Relaxed structures from a DFT study of these cases:
- an inhibitor layer of butanethiol (bound by BuSH → C4H9S* + ½ H2) on bare Co(0001)
- a full inhibitor layer of butanethiol (bound by BuSH → C4H9S* + ½ H2) on bare Co(0001)

They can include metastable forms and reference structures, such as a clean host or a free molecule. Learned potentials proposed many of the starting structures, and made any amorphous part.

A slab (Co112, net moment 200 μB), relaxed in r2SCAN+rVV10 with the first 56 atoms held:
112
Lattice="13.0347 0 0 -6.5174 11.2884 0 0 0 27.5" pbc="T T F"
Co 3.724 0.537 6
Co 10.242 0.537 6
Co -0.466 1.344 6
Co 6.052 1.344 6
Co 1.862 2.15 6
Co 8.38 2.15 6
Co 4.19 2.957 6
Co 10.707 2.957 6
Co 0 3.763 6
Co 6.517 3.763 6
Co 2.328 4.569 6
Co 8.845 4.569 6
Co -1.862 5.375 6
Co 4.655 5.375 6
Co 0.465 6.182 6
Co 6.983 6.182 6
Co -3.724 6.988 6
Co 2.793 6.988 6
Co -1.397 7.794 6
Co 5.121 7.794 6
Co 0.931 8.601 6
Co 7.448 8.601 6
Co -3.259 9.407 6
Co 3.259 9.407 6
Co -0.931 10.213 6
Co 5.586 10.213 6
Co -5.121 11.02 6
Co 1.397 11.02 6
Co 5.121 0.269 8.001
Co 11.638 0.269 8.001
Co 0.931 1.075 8.001
Co 7.448 1.075 8.001
Co 3.259 1.881 8.001
Co 9.776 1.881 8.001
Co -0.931 2.688 8.001
Co 5.586 2.688 8.001
Co 1.397 3.494 8.001
Co 7.914 3.494 8.001
Co 3.724 4.3 8.001
Co 10.242 4.3 8.001
Co -0.465 5.107 8.001
Co 6.052 5.107 8.001
Co 1.862 5.913 8.001
Co 8.38 5.913 8.001
Co -2.328 6.719 8.001
Co 4.19 6.719 8.001
Co 0 7.526 8.001
Co 6.517 7.526 8.001
Co -4.19 8.332 8.001
Co 2.328 8.332 8.001
Co -1.862 9.138 8.001
Co 4.655 9.138 8.001
Co 0.466 9.945 8.001
Co 6.983 9.945 8.001
Co -3.724 10.751 8.001
Co 2.793 10.751 8.001
Co 3.728 0.538 10.063
Co 10.246 0.538 10.063
Co -0.462 1.345 10.063
Co 6.056 1.345 10.063
Co 1.866 2.151 10.063
Co 8.383 2.151 10.063
Co 4.194 2.957 10.063
Co 10.711 2.957 10.063
Co 0.004 3.764 10.063
Co 6.521 3.764 10.063
Co 2.332 4.57 10.063
Co 8.849 4.57 10.063
Co -1.858 5.376 10.063
Co 4.659 5.376 10.063
Co 0.47 6.183 10.063
Co 6.987 6.183 10.063
Co -3.72 6.989 10.063
Co 2.797 6.989 10.063
Co -1.393 7.795 10.063
Co 5.125 7.795 10.063
Co 0.935 8.602 10.063
Co 7.452 8.602 10.063
Co -3.255 9.408 10.063
Co 3.263 9.408 10.063
Co -0.927 10.214 10.063
Co 5.59 10.214 10.063
Co -5.117 11.021 10.063
Co 1.401 11.021 10.063
Co 5.126 0.269 11.988
Co 11.643 0.269 11.988
Co 0.936 1.075 11.988
Co 7.454 1.075 11.988
Co 3.264 1.881 11.988
Co 9.781 1.881 11.988
Co -0.926 2.688 11.988
Co 5.591 2.688 11.988
Co 1.402 3.494 11.988
Co 7.919 3.494 11.988
Co 3.729 4.3 11.988
Co 10.247 4.3 11.988
Co -0.46 5.106 11.988
Co 6.057 5.106 11.988
Co 1.867 5.913 11.988
Co 8.385 5.913 11.988
Co -2.322 6.719 11.988
Co 4.195 6.719 11.988
Co 0.005 7.525 11.988
Co 6.523 7.525 11.988
Co -4.185 8.332 11.988
Co 2.333 8.332 11.988
Co -1.857 9.138 11.988
Co 4.66 9.138 11.988
Co 0.471 9.944 11.988
Co 6.988 9.944 11.988
Co -3.719 10.751 11.988
Co 2.798 10.751 11.988

A slab (C28Co112H63S7, net moment 200.5 μB), relaxed in r2SCAN+rVV10 with the first 56 atoms held:
210
Lattice="13.0347 0 0 -6.5174 11.2884 0 0 0 27.5" pbc="T T F"
Co 3.724 0.537 6
Co 10.242 0.537 6
Co -0.466 1.344 6
Co 6.052 1.344 6
Co 1.862 2.15 6
Co 8.38 2.15 6
Co 4.19 2.957 6
Co 10.707 2.957 6
Co 0 3.763 6
Co 6.517 3.763 6
Co 2.328 4.569 6
Co 8.845 4.569 6
Co -1.862 5.375 6
Co 4.655 5.375 6
Co 0.465 6.182 6
Co 6.983 6.182 6
Co -3.724 6.988 6
Co 2.793 6.988 6
Co -1.397 7.794 6
Co 5.121 7.794 6
Co 0.931 8.601 6
Co 7.448 8.601 6
Co -3.259 9.407 6
Co 3.259 9.407 6
Co -0.931 10.213 6
Co 5.586 10.213 6
Co -5.121 11.02 6
Co 1.397 11.02 6
Co 5.121 0.269 8.001
Co 11.638 0.269 8.001
Co 0.931 1.075 8.001
Co 7.448 1.075 8.001
Co 3.259 1.881 8.001
Co 9.776 1.881 8.001
Co -0.931 2.688 8.001
Co 5.586 2.688 8.001
Co 1.397 3.494 8.001
Co 7.914 3.494 8.001
Co 3.724 4.3 8.001
Co 10.242 4.3 8.001
Co -0.465 5.107 8.001
Co 6.052 5.107 8.001
Co 1.862 5.913 8.001
Co 8.38 5.913 8.001
Co -2.328 6.719 8.001
Co 4.19 6.719 8.001
Co 0 7.526 8.001
Co 6.517 7.526 8.001
Co -4.19 8.332 8.001
Co 2.328 8.332 8.001
Co -1.862 9.138 8.001
Co 4.655 9.138 8.001
Co 0.466 9.945 8.001
Co 6.983 9.945 8.001
Co -3.724 10.751 8.001
Co 2.793 10.751 8.001
Co 6.526 3.759 10.049
Co 2.335 4.583 10.045
Co 3.726 0.547 10.058
Co 10.262 0.548 10.063
Co -0.467 1.361 10.071
Co 6.072 1.356 10.069
Co 1.87 2.159 10.061
Co 8.393 2.159 10.057
Co 4.204 2.946 10.076
Co 10.732 2.977 10.068
Co -0.002 3.779 10.07
Co 8.86 4.571 10.069
Co -1.849 5.393 10.059
Co 4.663 5.383 10.054
Co 0.482 6.186 10.073
Co 6.991 6.192 10.059
Co -3.722 6.996 10.054
Co 2.812 6.995 10.065
Co -1.379 7.816 10.064
Co 5.118 7.804 10.073
Co 0.943 8.613 10.058
Co 7.452 8.605 10.058
Co -3.247 9.405 10.074
Co 3.284 9.418 10.067
Co -0.922 10.224 10.06
Co 5.588 10.221 10.073
Co -5.12 11.034 10.058
Co 1.416 11.019 10.069
Co 9.796 1.898 11.938
Co 1.42 3.513 11.941
Co 6.055 5.085 11.944
Co -2.33 6.741 11.943
Co 2.346 8.345 11.941
Co 11.649 0.237 12.05
Co 5.116 0.284 11.953
Co 0.943 1.091 12.007
Co 7.466 1.099 11.982
Co 7.904 3.484 12.028
Co 3.725 4.313 11.953
Co 10.28 4.313 12.035
Co 1.895 5.922 12.035
Co 8.359 5.929 11.977
Co 6.534 7.533 12.004
Co 0.007 7.564 11.98
Co -4.202 8.326 12.031
Co 0.456 9.937 12.034
Co 7.005 9.952 11.958
Co -3.739 10.773 11.964
Co 2.834 10.757 12.028
Co 3.243 1.876 12.055
Co -0.898 2.743 12.062
Co 5.61 2.686 12.065
Co -0.473 5.115 12.059
Co 4.194 6.669 12.051
Co -1.844 9.152 12.054
Co 4.692 9.172 12.066
S 8.922 4.344 13.802
S 0.572 6.014 13.837
S 1.49 10.778 13.811
S 12.176 1.419 13.863
S 4.398 2.321 13.905
S 4.814 7.816 13.86
S -3.127 8.926 13.873
H 7.175 7.222 14.293
H 5.34 0.102 14.407
H -2.292 6.704 14.483
H 1.503 1.429 14.559
H 9.473 2.166 14.703
H 1.091 3.827 14.683
H 2.48 8.761 14.721
H 3.235 5.004 14.776
C 6.289 7.396 14.917
H -5.507 10.37 14.896
C 4.802 0.865 14.979
C 0.556 1.172 15.046
C -2.668 7.567 15.041
C 1.145 4.82 15.134
C 9.247 3.13 15.165
H 5.791 5.319 15.152
C 2.015 9.639 15.172
H 3.841 0.437 15.274
H -1.771 3.778 15.447
H -3.599 7.269 15.532
H -0.712 8.271 15.481
H 6.47 8.295 15.51
H 3.83 10.706 15.537
C 2.545 5.131 15.617
C -5.929 11.064 15.633
H 8.304 3.041 15.711
H 1.1 9.326 15.678
H 6.573 1.726 15.794
H 0.361 1.915 15.826
C 5.992 6.191 15.789
H 6.084 10.722 15.838
H 0.405 4.882 15.936
H 2.614 6.185 15.915
C -1.639 8.073 16.028
C 10.37 3.606 16.06
H 8.036 5.655 16.127
C 2.959 10.363 16.108
C 5.618 1.335 16.165
H 5.078 6.374 16.367
H -1.971 9.029 16.45
H 10.101 4.567 16.511
H 2.465 11.263 16.493
H 2.652 3.198 16.564
H 2.403 0.161 16.73
H 10.962 1.64 16.685
H 5.1 2.169 16.651
C 7.154 5.886 16.733
H -1.178 6.094 16.728
H -0.116 10.697 16.7
C 2.955 4.23 16.784
H 4.046 4.212 16.844
H -4.483 8.968 16.772
H 3.998 8.649 16.885
C -5.109 11.031 16.922
H 6.604 3.826 17.115
C 5.883 0.238 17.188
C 10.679 2.589 17.155
C -1.378 7.081 17.156
H 7.399 6.782 17.313
C 3.403 9.484 17.275
H -0.321 3.226 17.543
H 0.721 7.501 17.454
C -4.968 9.629 17.495
H -1.589 11.121 17.546
H 0.94 0.406 17.66
H 9.768 2.386 17.73
C 6.862 4.727 17.675
H 2.52 9.039 17.749
H 7.089 9.203 17.734
H -2.287 6.973 17.76
H 5.081 10.727 17.88
H 7.648 1.173 18.026
C -0.207 7.506 18.032
C -1.25 3.055 18.092
C 2.383 4.68 18.123
H 1.294 4.752 18.097
H 7.726 4.495 18.303
H 6.021 4.955 18.336
C 4.197 10.259 18.319
C 6.703 0.742 18.368
H 2.766 5.669 18.389
H -0.353 8.518 18.42
H -4.37 9.625 18.409
H -1.518 3.995 18.582
H 3.588 11.057 18.753
H 6.169 1.523 18.915
H -1.043 2.317 18.87
H 2.648 3.99 18.927
H -0.07 6.836 18.884
H 4.531 9.612 19.132
H 0.421 11.227 19.07

A slab (Co112, net moment 199.9 μB), relaxed in r2SCAN+rVV10 with the first 56 atoms held:
112
Lattice="13.0347 0 0 -6.5174 11.2884 0 0 0 27.5" pbc="T T F"
Co 3.724 0.537 6
Co 10.242 0.537 6
Co -0.466 1.344 6
Co 6.052 1.344 6
Co 1.862 2.15 6
Co 8.38 2.15 6
Co 4.19 2.957 6
Co 10.707 2.957 6
Co 0 3.763 6
Co 6.517 3.763 6
Co 2.328 4.569 6
Co 8.845 4.569 6
Co -1.862 5.375 6
Co 4.655 5.375 6
Co 0.465 6.182 6
Co 6.983 6.182 6
Co -3.724 6.988 6
Co 2.793 6.988 6
Co -1.397 7.794 6
Co 5.121 7.794 6
Co 0.931 8.601 6
Co 7.448 8.601 6
Co -3.259 9.407 6
Co 3.259 9.407 6
Co -0.931 10.213 6
Co 5.586 10.213 6
Co -5.121 11.02 6
Co 1.397 11.02 6
Co 5.121 0.269 8.001
Co 11.638 0.269 8.001
Co 0.931 1.075 8.001
Co 7.448 1.075 8.001
Co 3.259 1.881 8.001
Co 9.776 1.881 8.001
Co -0.931 2.688 8.001
Co 5.586 2.688 8.001
Co 1.397 3.494 8.001
Co 7.914 3.494 8.001
Co 3.724 4.3 8.001
Co 10.242 4.3 8.001
Co -0.465 5.107 8.001
Co 6.052 5.107 8.001
Co 1.862 5.913 8.001
Co 8.38 5.913 8.001
Co -2.328 6.719 8.001
Co 4.19 6.719 8.001
Co 0 7.526 8.001
Co 6.517 7.526 8.001
Co -4.19 8.332 8.001
Co 2.328 8.332 8.001
Co -1.862 9.138 8.001
Co 4.655 9.138 8.001
Co 0.466 9.945 8.001
Co 6.983 9.945 8.001
Co -3.724 10.751 8.001
Co 2.793 10.751 8.001
Co 3.732 0.545 10.063
Co 10.249 0.545 10.063
Co -0.458 1.351 10.063
Co 6.059 1.351 10.063
Co 1.869 2.158 10.063
Co 8.387 2.158 10.063
Co 4.197 2.964 10.063
Co 10.714 2.964 10.063
Co 0.008 3.77 10.063
Co 6.525 3.77 10.063
Co 2.335 4.576 10.064
Co 8.852 4.577 10.064
Co -1.855 5.383 10.063
Co 4.663 5.383 10.063
Co 0.473 6.189 10.063
Co 6.99 6.189 10.063
Co -3.717 6.995 10.063
Co 2.801 6.995 10.063
Co -1.389 7.802 10.063
Co 5.128 7.802 10.063
Co 0.938 8.608 10.063
Co 7.456 8.608 10.063
Co -3.251 9.414 10.063
Co 3.266 9.414 10.063
Co -0.924 10.221 10.064
Co 5.594 10.221 10.063
Co -5.113 11.027 10.063
Co 1.404 11.027 10.063
Co 5.125 0.273 11.988
Co 11.643 0.273 11.988
Co 0.936 1.08 11.988
Co 7.453 1.079 11.988
Co 3.263 1.886 11.988
Co 9.78 1.886 11.988
Co -0.926 2.692 11.988
Co 5.591 2.692 11.988
Co 1.401 3.498 11.989
Co 7.918 3.498 11.988
Co 3.729 4.305 11.989
Co 10.246 4.305 11.988
Co -0.461 5.111 11.988
Co 6.056 5.111 11.988
Co 1.867 5.918 11.989
Co 8.384 5.917 11.988
Co -2.323 6.724 11.988
Co 4.194 6.724 11.988
Co 0.005 7.53 11.988
Co 6.522 7.53 11.988
Co -4.185 8.336 11.988
Co 2.332 8.336 11.988
Co -1.858 9.143 11.988
Co 4.66 9.143 11.988
Co 0.47 9.949 11.988
Co 6.987 9.949 11.988
Co -3.719 10.755 11.988
Co 2.798 10.756 11.988

A slab (C32Co112H72S8, net moment 200.5 μB), relaxed in r2SCAN+rVV10 with the first 56 atoms held:
224
Lattice="13.0347 0 0 -6.5174 11.2884 0 0 0 27.5" pbc="T T F"
Co 3.724 0.537 6
Co 10.242 0.537 6
Co -0.466 1.344 6
Co 6.052 1.344 6
Co 1.862 2.15 6
Co 8.38 2.15 6
Co 4.19 2.957 6
Co 10.707 2.957 6
Co 0 3.763 6
Co 6.517 3.763 6
Co 2.328 4.569 6
Co 8.845 4.569 6
Co -1.862 5.375 6
Co 4.655 5.375 6
Co 0.465 6.182 6
Co 6.983 6.182 6
Co -3.724 6.988 6
Co 2.793 6.988 6
Co -1.397 7.794 6
Co 5.121 7.794 6
Co 0.931 8.601 6
Co 7.448 8.601 6
Co -3.259 9.407 6
Co 3.259 9.407 6
Co -0.931 10.213 6
Co 5.586 10.213 6
Co -5.121 11.02 6
Co 1.397 11.02 6
Co 5.121 0.269 8.001
Co 11.638 0.269 8.001
Co 0.931 1.075 8.001
Co 7.448 1.075 8.001
Co 3.259 1.881 8.001
Co 9.776 1.881 8.001
Co -0.931 2.688 8.001
Co 5.586 2.688 8.001
Co 1.397 3.494 8.001
Co 7.914 3.494 8.001
Co 3.724 4.3 8.001
Co 10.242 4.3 8.001
Co -0.465 5.107 8.001
Co 6.052 5.107 8.001
Co 1.862 5.913 8.001
Co 8.38 5.913 8.001
Co -2.328 6.719 8.001
Co 4.19 6.719 8.001
Co 0 7.526 8.001
Co 6.517 7.526 8.001
Co -4.19 8.332 8.001
Co 2.328 8.332 8.001
Co -1.862 9.138 8.001
Co 4.655 9.138 8.001
Co 0.466 9.945 8.001
Co 6.983 9.945 8.001
Co -3.724 10.751 8.001
Co 2.793 10.751 8.001
Co 10.726 2.952 10.047
Co 6.534 3.767 10.049
Co 8.838 4.584 10.049
Co 5.122 7.802 10.049
Co 0.92 8.597 10.045
Co 3.265 9.405 10.041
Co 1.41 11.03 10.037
Co 3.739 0.549 10.096
Co 10.264 0.541 10.059
Co -0.453 1.343 10.093
Co 6.067 1.349 10.068
Co 1.882 2.151 10.068
Co 8.405 2.165 10.076
Co 4.196 2.973 10.074
Co 0.002 3.775 10.061
Co 2.326 4.575 10.082
Co -1.864 5.391 10.076
Co 4.667 5.383 10.057
Co 0.469 6.193 10.065
Co 6.989 6.199 10.075
Co -3.72 7.001 10.059
Co 2.791 6.985 10.06
Co -1.405 7.811 10.081
Co 7.446 8.607 10.068
Co -3.253 9.401 10.077
Co -0.936 10.231 10.065
Co 5.597 10.203 10.076
Co -5.112 11.022 10.065
Co 10.222 4.293 11.936
Co 0.498 9.933 11.948
Co 2.785 10.745 11.948
Co 11.615 0.263 12.036
Co 0.999 1.074 12.02
Co 7.482 1.055 11.969
Co 9.83 1.874 12.035
Co -0.936 2.709 12.019
Co 5.61 2.687 11.996
Co 1.376 3.474 12.016
Co 7.936 3.49 12.037
Co 3.737 4.321 12.006
Co -0.437 5.123 12.009
Co 6.065 5.062 11.972
Co 1.851 5.934 12.031
Co 8.406 5.935 12.022
Co -2.358 6.738 12.028
Co 4.166 6.716 12
Co -0.038 7.531 12.037
Co 6.487 7.534 12.018
Co -4.236 8.35 12.024
Co 2.291 8.346 11.953
Co 4.584 9.101 12.022
Co -1.803 9.215 12.049
Co 6.999 9.989 12.027
Co -3.716 10.764 12.005
Co 5.185 0.285 12.062
Co 3.292 1.915 12.053
S 4.684 1.698 13.818
S 0.374 2.319 13.78
S 3.16 5.73 13.806
S 7.057 6.258 13.772
S -1.062 6.351 13.804
S -3.238 9.287 13.803
S 5.564 9.915 13.808
S 8.781 2.514 13.886
H 10.77 3.576 14.796
H 2.876 0.156 14.872
H 9.343 4.625 14.933
H 3.046 7.858 14.946
H 11.614 0.698 15.005
H 4.952 3.793 14.975
H -0.678 8.429 14.97
H 3.711 10.874 15.015
H 6.42 2.795 15.069
H 2.161 3.298 15.073
C 9.711 3.605 15.071
H 0.69 4.292 15.108
H 4.646 7.119 15.102
H 0.726 7.341 15.092
C -3.853 10.409 15.146
C 5.333 2.788 15.178
C 1.076 3.273 15.203
C 3.572 6.925 15.169
H 8.781 7.057 15.238
C -0.362 7.403 15.168
H -4.936 10.265 15.165
C 4.793 10.946 15.15
C 7.691 7.047 15.322
H 7.328 8.079 15.299
H -2.112 10.233 16.383
H 1.05 1.586 16.529
H 9.832 2.056 16.545
C 4.892 2.261 16.529
H -0.429 2.527 16.537
C 0.664 2.612 16.504
C 9.469 3.087 16.477
H 2.092 6.115 16.5
H 6.123 6.221 16.541
C 3.169 6.321 16.501
H -1.981 6.889 16.47
C -0.884 6.88 16.491
H 5.032 9.318 16.526
C -3.185 10.019 16.454
C 5.258 10.389 16.485
H 6.349 10.475 16.544
H 5.228 1.224 16.647
H 3.796 2.239 16.567
H 3.657 5.346 16.611
H 7.602 5.288 16.556
H -0.596 5.828 16.602
C 7.215 6.313 16.558
H -3.276 8.937 16.602
H 8.389 3.034 16.655
H -1.838 3.988 17.401
H 2.859 0.532 17.537
H 9.752 4.964 17.497
H 11.39 0.868 17.641
H 6.516 3.123 17.646
C 10.116 3.933 17.569
H 5.102 4.142 17.56
H 3.022 8.172 17.595
H -0.709 8.715 17.598
H 3.544 11.012 17.634
C 5.422 3.103 17.687
C 1.153 3.379 17.728
H 2.24 3.503 17.671
H 0.739 4.394 17.708
C 3.52 7.201 17.696
H 4.595 7.414 17.687
C -0.39 7.672 17.695
H 0.705 7.686 17.697
H -4.858 10.554 17.694
C -3.778 10.74 17.66
C 4.637 11.089 17.689
C 7.649 7.036 17.829
H 8.741 7.137 17.827
H 7.253 8.06 17.813
C 4.971 2.584 19.046
C 0.775 2.696 19.035
C 9.836 3.379 18.96
C 3.135 6.55 19.019
H -1.998 7.089 19.028
C -0.905 7.09 19.005
C -3.147 10.298 18.973
H -2.065 10.452 18.959
C 5.135 10.518 19.01
H 1.191 1.686 19.083
H 10.246 2.372 19.072
H -0.31 2.609 19.132
H 3.88 2.574 19.123
H 8.76 3.309 19.144
H 7.616 5.313 19.143
H 3.632 5.582 19.137
H -0.579 6.053 19.13
H 6.113 6.233 19.135
C 7.202 6.323 19.098
H 2.058 6.371 19.07
H 4.894 9.455 19.096
H 6.221 10.616 19.091
H 5.319 1.561 19.208
H -3.325 9.235 19.154
H 10.268 4.008 19.741
H -3.551 10.855 19.822
H 5.358 3.203 19.858
H 1.144 3.252 19.9
H 3.41 7.175 19.872
H -0.553 7.659 19.868
H 4.691 11.033 19.864
H 7.525 6.858 19.993
